Relaxed structures: amorphous Si84La16 oxide

A learned potential made each cell by melting and quenching, and set its density. DFT then relaxed only the atoms.

A cell of the glass (La4O52Si23), relaxed in r2SCAN:
79
Lattice="10.6395 0 0 0 10.6395 0 0 0 10.6395" pbc="T T T"
O 1.381 6.755 0.384
O 5.747 9.742 0.471
O 9.35 2.65 0.589
Si 1.971 5.234 0.592
Si 9.928 4.093 0.891
O 0.914 4.09 1.006
O 8.281 7.174 1.007
O 7.803 0.379 1.287
O 6.769 4.368 1.427
O 1.459 10.323 1.375
O 3.007 5.433 1.806
Si 6.61 10.105 1.843
La 9.93 0.7 2.249
O 9.456 4.583 2.354
Si 8.641 7.981 2.389
O 9.945 8.92 2.387
O 7.24 8.799 2.63
O 5.756 0.209 2.987
Si 6.407 4.495 3.039
La 1.828 8.795 3.153
O 5.135 3.505 3.29
Si 2.44 5.437 3.347
O 0.869 5.993 3.274
O 6.061 5.997 3.447
Si 9.951 5.569 3.52
O 8.972 6.856 3.542
O 2.583 3.891 3.821
O 3.776 1.401 4.079
Si 3.921 3.012 4.205
O 7.493 3.967 4.192
O 3.102 6.628 4.176
O 4.026 9.313 4.174
Si 4.768 0.111 4.279
O 8.931 0.727 4.287
O 1.263 10.4 4.584
O 9.883 4.762 4.908
La 5.225 7.267 5.029
Si 8.523 4.053 5.444
O 5.482 0.264 5.769
Si 9.014 1.038 5.831
O 4.11 3.351 5.797
O 1.773 2.08 5.94
Si 1.27 0.517 6.005
O 8.835 2.636 6.115
O 6.574 8.606 6.285
O 10.39 0.577 6.568
O 8.098 4.978 6.713
O 7.886 0.373 6.812
Si 2.876 2.923 6.775
Si 6.538 10.108 6.772
O 2.232 10.474 7.146
O 2.147 4.289 7.281
O 5.95 5.867 7.651
O 3.468 1.997 7.969
Si 7.418 5.324 8.108
O 3.618 6.359 8.125
Si 2.313 5.447 8.368
O 1.12 6.545 8.425
Si 2.877 0.557 8.469
O 6.34 10.137 8.465
Si 5.027 6.347 8.914
O 7.925 6.59 8.976
O 7.374 4.106 9.205
O 3.941 10.202 9.162
O 5.241 7.862 9.415
O 1.782 0.905 9.598
Si 5.307 9.472 9.568
Si 0.862 7.551 9.686
O 1.498 9.013 9.682
La 8.02 1.322 9.772
O 2.543 4.753 9.81
O 9.935 7.808 9.794
O 5.256 5.24 10.091
Si 8.897 6.685 10.257
O 10.065 0.104 10.411
O 6.05 2.424 10.43
O 9.585 5.23 10.425
Si 0.991 10.397 10.446
Si 6.278 3.991 10.53

A cell of the glass (La4O52Si23), relaxed in r2SCAN:
79
Lattice="10.6395 0 0 0 10.6395 0 0 0 10.6395" pbc="T T T"
O 6.453 2.773 0.216
O 6.171 8.723 0.201
O 1.173 9.537 0.233
O 3.754 9.603 0.21
O 9.085 3.068 0.348
Si 10.371 4.038 0.337
O 1.85 6.017 0.649
Si 2.392 10.493 0.614
O 4.796 5.045 0.928
O 5.592 0.5 1.074
O 8.578 8.332 1.099
Si 6.083 2.002 1.582
O 0.22 4.393 1.819
O 2.695 0.389 2.089
Si 1.56 5.323 2.086
Si 4.407 4.422 2.338
O 4.946 2.848 2.369
O 2.774 4.288 2.42
O 7.357 1.854 2.538
O 2.705 8.306 2.625
Si 8.995 8.8 2.626
O 10.536 8.385 2.796
O 8.841 10.389 2.832
La 4.304 9.795 2.99
O 1.27 6.299 3.349
Si 1.351 7.941 3.382
O 4.896 5.348 3.583
Si 7.967 0.85 3.675
O 7.975 8.106 3.729
O 6.75 0.116 4.429
O 9.02 1.748 4.57
O 1.446 8.665 4.857
Si 5.116 5.609 5.161
Si 7.865 7.386 5.188
O 6.411 6.636 5.295
O 9.247 6.57 5.269
O 0.924 2.082 5.427
O 10 4.167 5.399
O 3.986 9.524 5.354
Si 10.009 2.562 5.555
O 5.436 4.204 5.837
O 3.755 6.216 5.868
Si 2.493 9.276 5.94
O 3.576 2.231 6.037
Si 10.125 5.572 6.187
O 1.056 5.978 6.344
Si 2.115 1.682 6.452
O 7.883 8.372 6.539
O 2.038 0.055 6.595
La 5.973 10.384 6.68
O 6.08 1.877 6.752
Si 4.917 2.965 6.763
Si 2.512 6.504 6.894
O 9.546 2.371 7.103
O 2.489 8.147 7.132
O 8.935 10.518 7.258
O 9.339 5.59 7.622
Si 8.894 8.951 7.753
O 1.805 2.322 7.924
Si 9.237 1.199 8.143
O 10.233 8.191 8.06
O 4.519 3.52 8.202
O 2.656 6.018 8.422
O 5.399 10.491 8.942
O 10.517 0.98 9.122
O 7.995 1.599 9.086
O 7.724 4.25 9.111
Si 8.685 5.541 9.091
O 8.058 9.177 9.148
Si 1.204 1.858 9.345
O 7.803 6.757 9.704
La 1.196 7.663 9.714
La 3.451 4.373 9.903
Si 7.794 2.911 10
O 0.924 3.286 10.124
O 9.961 5.386 10.122
O 2.349 1.149 10.211
Si 7.656 8.231 10.403
Si 5.268 10.054 10.439

A cell of the glass (La4O52Si23), relaxed in r2SCAN:
79
Lattice="10.6395 0 0 0 10.6395 0 0 0 10.6395" pbc="T T T"
O 0.139 9.515 0
O 9.55 7.122 0.072
O 0.516 1.534 0.256
O 6.472 3.822 0.334
O 5.929 8.499 0.334
Si 0.341 0.097 1.003
O 8.985 4.373 1.048
Si 3.228 9.697 1.13
O 2.731 2.527 1.196
O 5.22 6.074 1.175
O 3.491 8.106 1.315
Si 5.073 7.672 1.422
Si 7.676 3.621 1.476
O 1.825 10.323 1.619
O 7.754 2.018 1.712
O 9.674 0.218 1.976
O 4.425 10.434 2.048
Si 8.289 0.774 2.633
O 6.998 10.415 2.744
Si 2.878 2.929 2.775
O 4.456 3.384 2.779
O 7.014 4.303 2.819
O 5.562 8.212 2.892
O 1.975 4.164 3.198
Si 5.544 9.835 3.168
O 2.489 1.629 3.661
Si 5.703 3.866 3.69
La 9.196 6.227 3.913
O 0.755 6.302 4.023
O 8.619 1.257 4.133
O 9.369 8.433 4.214
O 0.574 10.416 4.4
O 6.098 2.535 4.515
Si 1.401 4.94 4.535
O 5.423 5.064 4.729
O 5.175 10.132 4.745
Si 1.704 0.837 4.858
O 0.003 4.102 4.986
Si 10.256 9.321 5.194
O 2.771 10.538 5.601
Si 8.606 1.041 5.745
O 7.846 5.576 5.737
O 2.426 4.846 5.761
O 1.164 1.938 5.907
Si 6.033 2.264 6.105
Si 6.346 5.217 6.091
O 9.298 10.288 6.124
Si 4.287 10.61 6.067
O 0.491 8.37 6.193
Si 0.055 3.083 6.273
O 7.125 1.12 6.408
O 9.272 2.347 6.396
O 4.64 1.523 6.486
O 6.152 3.718 6.848
O 5.595 6.343 7.016
O 4.322 9.794 7.481
O 0.346 3.805 7.665
Si 0.699 8.007 7.757
La 2.518 4.648 8.028
O 1 6.478 8.186
O 1.939 8.931 8.292
Si 5.71 7.142 8.417
O 9.939 8.423 8.471
O 6.624 8.465 8.48
Si 3.468 9.091 8.689
O 4.179 7.602 8.846
O 2.679 2.202 9.319
O 6.349 6.048 9.463
La 9.903 5.181 9.641
O 6.121 0.226 9.719
O 4.32 4.374 9.797
Si 6.724 9.395 9.847
Si 9.605 8.574 10.055
O 3.487 9.961 10.134
La 4.755 1.896 10.264
O 1.161 4.107 10.284
O 8.266 9.454 10.267
Si 1.684 2.614 10.531
Si 5.528 5.115 10.517

A cell of the glass (La4O52Si23), relaxed in r2SCAN:
79
Lattice="10.6395 0 0 0 10.6395 0 0 0 10.6395" pbc="T T T"
O 8.455 6.748 0.037
O 3.877 7.512 0.222
O 2.109 0.402 0.67
O 1.264 4.343 0.7
Si 10.395 3.954 1.008
O 7.392 9.072 0.951
Si 1.016 9.97 1.037
O 10.218 2.367 1.345
Si 5.515 2.675 1.305
O 4.936 4.242 1.387
O 1.718 8.516 1.425
O 4.65 1.351 1.699
Si 3.272 8.126 1.655
O 4.09 9.46 2.003
O 8.42 0.637 2.081
O 9.857 4.766 2.321
O 0.221 10.56 2.326
Si 9.898 1.221 2.43
Si 7.657 9.877 2.353
O 6.487 2.963 2.6
Si 5.94 4.539 2.709
O 7.284 5.415 2.662
Si 4.72 0.075 2.786
O 3.476 7.021 2.827
O 6.257 10.337 3.033
O 8.511 8.934 3.324
Si 8.736 5.162 3.381
O 10.017 1.84 3.932
O 4.995 5.082 3.883
O 2.384 5.034 4.133
Si 3.683 6.025 4.1
O 3.956 0.384 4.168
O 9.151 6.518 4.15
O 8.635 4.004 4.534
O 2.375 2.331 4.605
Si 8.306 7.885 4.563
O 6.77 7.732 4.939
Si 9.747 2.945 5.076
Si 2.049 3.815 5.14
Si 3.031 1.023 5.341
O 0.441 3.886 5.43
O 3.797 6.714 5.548
O 1.836 0.063 5.893
O 9.038 8.326 5.935
O 4.559 9.118 6.434
O 9.339 2.262 6.461
O 2.995 4.078 6.452
O 3.897 1.629 6.612
Si 3.662 7.856 6.699
O 2.055 8.22 6.688
La 10.468 6.61 6.838
O 7.482 0.399 6.935
La 6.799 8.921 6.949
Si 1.586 9.721 7.2
Si 3.807 3.051 7.427
Si 8.47 1.453 7.577
O 0.069 9.314 7.742
O 5.305 3.53 7.907
O 8.831 5.881 8.198
O 4.068 7.279 8.245
O 7.685 2.574 8.444
O 1.18 6.03 8.438
O 2.316 10.299 8.451
O 9.488 0.763 8.669
O 3.012 2.981 8.817
Si 9.869 9.882 9.034
Si 6.455 3.356 9.059
O 8.486 8.968 9.151
O 4.901 9.637 9.428
Si 4.742 8.079 9.545
O 6.312 7.59 9.593
O 6.949 4.753 9.678
Si 8.469 5.423 9.682
La 3.602 0.834 9.803
La 2.543 5.223 9.768
Si 7.685 8.117 10.326
O 5.843 2.458 10.353
O 9.428 4.33 10.392
O 10.594 9.689 10.457

A cell of the glass (La6O53Si22), relaxed in r2SCAN:
81
Lattice="10.7799 0 0 0 10.7799 0 0 0 10.7799" pbc="T T T"
O 7.865 0.706 0.252
O 1.114 1.337 0.251
O 1.177 9.582 0.492
O 6.859 8.942 0.555
O 7.797 4.043 0.9
Si 0.835 2.779 0.976
Si 4.102 7.214 0.954
O 4.263 0.416 1.104
O 9.36 8.693 1.128
O 2.18 3.651 1.205
O 2.794 6.27 1.25
O 7.838 6.598 1.497
Si 7.901 8.184 1.55
O 3.703 8.693 1.508
La 0.561 7.513 1.554
La 10.023 0.142 1.671
O 5.237 6.696 1.976
Si 7.917 5.075 2.092
Si 2.55 4.911 2.178
O 0.054 2.42 2.335
Si 4.042 10.109 2.267
O 7.868 0.656 2.936
O 3.958 4.649 2.925
O 9.25 5.038 2.982
O 1.309 5.299 3.103
O 7.628 8.759 3.074
O 0.327 9.418 3.076
O 5.416 10.022 3.122
O 6.651 4.84 3.16
Si 5.225 5.633 3.226
O 2.949 10.568 3.357
Si 6.948 10.16 3.499
La 10.515 3.96 4.338
O 9.87 0.371 4.513
Si 8.357 1.01 4.537
Si 0.01 9.752 4.608
O 5.219 6.266 4.701
O 8.357 2.535 4.941
Si 2.833 10.692 5.014
O 7.216 10.688 5.048
O 9.999 8.45 5.161
O 2.805 1.511 5.398
O 4.868 3.234 5.428
O 1.352 10.128 5.407
O 3.958 9.846 5.74
La 6.73 4.338 5.887
Si 3.538 2.749 6.142
O 9.017 5.04 6.096
La 5.324 8.084 6.209
O 7.517 8.199 6.16
O 2.423 3.977 6.281
Si 9.043 8.466 6.494
O 0.637 5.677 6.731
O 9.482 9.935 7.041
Si 9.855 5.758 7.25
Si 1.96 5.039 7.431
O 9.538 7.303 7.526
O 3.847 2.421 7.712
O 5.603 6.385 7.83
O 3.045 6.181 7.855
O 6.349 3.317 8.143
O 9.13 1.427 8.431
Si 9.512 10.668 8.477
O 9.703 4.904 8.662
Si 4.87 3.099 8.764
O 1.461 4.346 8.812
Si 4.402 6.056 8.824
O 0.273 10.557 9.069
O 8.347 9.758 9.245
O 4.378 4.528 9.371
O 2.989 0.085 9.633
Si 0.19 4.815 9.731
O 5.7 10.462 9.694
La 8.038 2.828 9.829
O 4.876 2.08 10.029
O 4.362 7.07 10.137
Si 1.447 10.716 10.181
Si 4.431 0.536 10.276
Si 7.209 10.191 10.323
O 0.36 6.141 10.557
O 10.607 3.53 10.687

A cell of the glass (La4O52Si23), relaxed in r2SCAN:
79
Lattice="10.6395 0 0 0 10.6395 0 0 0 10.6395" pbc="T T T"
O 10.406 1.695 0.104
O 2.833 6.149 0.069
O 5.366 6.94 0.183
O 1.199 8.482 0.153
Si 2.269 4.676 0.425
O 4.795 1.795 0.634
O 5.511 4.368 0.555
O 9.131 5.182 0.753
Si 5.658 5.809 1.318
Si 8.525 6.579 1.283
O 3.063 9.889 1.443
O 8.522 0.527 1.565
Si 10.066 1.002 1.561
Si 1.571 9.291 1.567
O 0.42 10.394 1.704
O 6.066 10.319 1.859
O 2.474 4.492 2.016
O 7.107 6.136 1.957
O 9.49 7.225 2.416
O 4.588 5.975 2.527
Si 7.322 0.343 2.671
O 1.297 8.221 2.777
O 10.23 1.872 2.937
La 4.312 1.211 3.145
Si 3.614 4.805 3.134
O 6.85 1.731 3.337
O 2.182 1.866 3.357
Si 10.595 7.693 3.542
O 4.585 3.625 3.574
O 7.745 9.901 3.805
Si 0.807 2.384 3.91
O 0.551 4.007 3.868
O 2.775 5.418 4.433
O 9.984 8.85 4.489
O 0.423 6.516 4.578
La 6.8 3.701 4.774
Si 1.172 5.113 4.83
O 4.856 0.065 5.005
Si 8.461 9.155 5.015
O 7.815 7.742 5.405
O 0.769 2.1 5.553
O 8.348 5.117 5.806
O 5.976 5.958 5.898
O 5.531 2.819 6.319
Si 7.511 6.394 6.28
O 2.713 10.063 6.3
O 8.421 10.113 6.349
O 1.272 4.529 6.367
La 3.994 6.773 6.433
Si 4.389 10.198 6.419
Si 1.42 2.915 6.815
O 4.873 8.756 6.916
O 0.206 10.265 7.046
O 3 2.668 7.107
Si 1.655 9.789 7.44
Si 4.571 2.302 7.465
O 4.65 0.654 7.654
Si 9.354 10.199 7.66
O 7.67 6.844 7.884
O 1.631 8.183 7.977
O 0.653 2.447 8.177
O 9.151 0.92 8.54
O 4.267 5.996 8.495
O 9.204 8.866 8.59
O 5.12 2.875 8.897
Si 8.733 7.356 8.999
O 2.093 10.3 8.972
O 9.899 6.206 9.085
Si 10.058 2.122 9.202
O 9.296 3.562 9.317
Si 2.056 8.729 9.48
O 3.624 8.322 9.675
Si 4.07 6.741 9.858
Si 9.934 4.875 10.027
O 3.128 3.561 10.311
Si 4.688 3.153 10.428
O 0.79 4.544 10.5
O 8.242 7.49 10.579
La 4.913 10.263 10.617
